Relaxed point defects in Y3Sc2Fe3O12 (Ia-3d)

Each is one defect in a periodic cell, named by the atoms that it adds and removes. Nearby atoms may have rearranged, and its site needn't be the most stable one. Unless it was free, the lattice is the bulk crystal's, which may come from another functional.

One O vacancy (Fe12O47Sc8Y12), relaxed in r2SCAN+U:
79
Lattice="6.2755 6.2755 -6.2755 6.2755 6.2755 6.2755 6.2755 -6.2755 6.2755" pbc="T T T"
O 7.521 3.834 -3.465
Y 7.945 6.195 -3.074
O 9.783 5.061 -2.377
O 6.08 5.525 -1.963
Y 6.298 3.115 -1.548
O 8.698 2.803 -1.179
O 3.897 3.481 -1.202
O 10.121 9.078 -1.204
O 8.251 6.606 -0.728
O 11.818 4.409 -0.375
Y 3.136 1.594 0.041
Fe 9.437 1.569 0.025
Y 9.431 4.707 0.021
Sc 6.301 6.299 0
Fe 9.435 7.845 0.029
O 5.524 1.937 0.349
O 7.026 4.337 0.343
O 11.818 10.642 0.347
O 8.19 0.384 0.749
O 1.817 -0.31 0.815
O 10.646 6.622 0.763
O 10.252 2.77 1.217
Fe 6.27 3.143 1.576
Y 12.578 3.379 1.575
Fe 12.558 9.428 1.58
O 12.935 5.621 1.896
O 5.968 -0.742 1.969
O 9.692 -1.21 2.359
O 3.517 1.19 2.39
O 9.077 5.085 2.358
O 7.505 2.439 2.806
O 5.027 3.853 2.808
O 11.347 8.694 2.811
Sc 9.398 -3.131 3.149
Y 7.86 0.054 3.12
Sc 15.628 3.091 3.143
Fe 7.866 6.282 3.109
Y 10.985 6.287 3.149
Fe 4.741 -0.003 3.153
O 13.621 2.159 3.199
Sc 9.492 3.171 3.158
Fe 14.126 6.307 3.163
Fe 10.873 -0.169 3.386
O 11.366 4.021 3.397
O 7.479 -2.424 3.527
O 9.763 1.263 3.89
O 15.301 5.034 3.865
O 9.052 7.482 3.923
O 5.951 0.8 4.335
O 6.612 5.51 4.303
O 12.874 7.023 4.361
Fe 6.26 -3.16 4.736
Y 6.277 3.121 4.691
Fe 12.613 3.088 4.672
O 8.684 3.528 5.078
O 8.225 -0.292 5.517
O 16.875 6.576 5.536
O 10.567 5.969 5.607
O 11.803 1.9 6.025
O 13.303 4.362 6.013
O 6.892 -4.358 6.077
Sc 6.266 6.215 6.105
Fe 9.417 -1.541 6.248
Sc 6.298 0.065 6.251
Y 9.481 1.606 6.251
Fe 9.358 4.738 6.335
Y 15.613 4.7 6.291
Sc 12.536 6.247 6.293
O 7.025 1.976 6.6
O 10.64 -0.354 7.011
O 8.684 -2.757 7.476
O 14.938 2.768 7.51
O 10.144 3.509 7.509
Y 12.558 3.135 7.829
O 12.888 0.719 8.218
O 9.108 1.191 8.674
Y 10.959 -0.049 9.348
Sc 9.444 3.105 9.433
O 11.357 2.356 9.77
